Relaxed crystal structures

Zr2SnN (P63/mmc), relaxed in PBEsol:
{"group": "P6_3/mmc", "cell": {"a": 3.273, "c": 14.545}, "sites": [["Zr", "4f", "1/3", "2/3", 0.5856], ["Sn", "2c", "1/3", "2/3", 0.25], ["N", "2a", 0, 0, 0]]}

InHf2ZrN2 (P63/mmc), relaxed in r2SCAN:
{"group": "P6_3/mmc", "cell": {"a": 3.226, "c": 20.193}, "sites": [["In", "2b", 0, 0, 0.25], ["Zr", "2a", 0, 0, 0], ["Hf", "4f", "1/3", "2/3", 0.1285], ["N", "4f", "1/3", "2/3", 0.5669]]}

Y2Zr2N3 (R-3m), relaxed in PBEsol:
{"group": "R-3m", "cell": {"a": 3.307, "c": 33.289}, "sites": [["Y", "6c", 0, 0, 0.1187], ["Zr", "6c", 0, 0, 0.3728], ["N", "3a", 0, 0, 0], ["N", "6c", 0, 0, 0.2567]]}
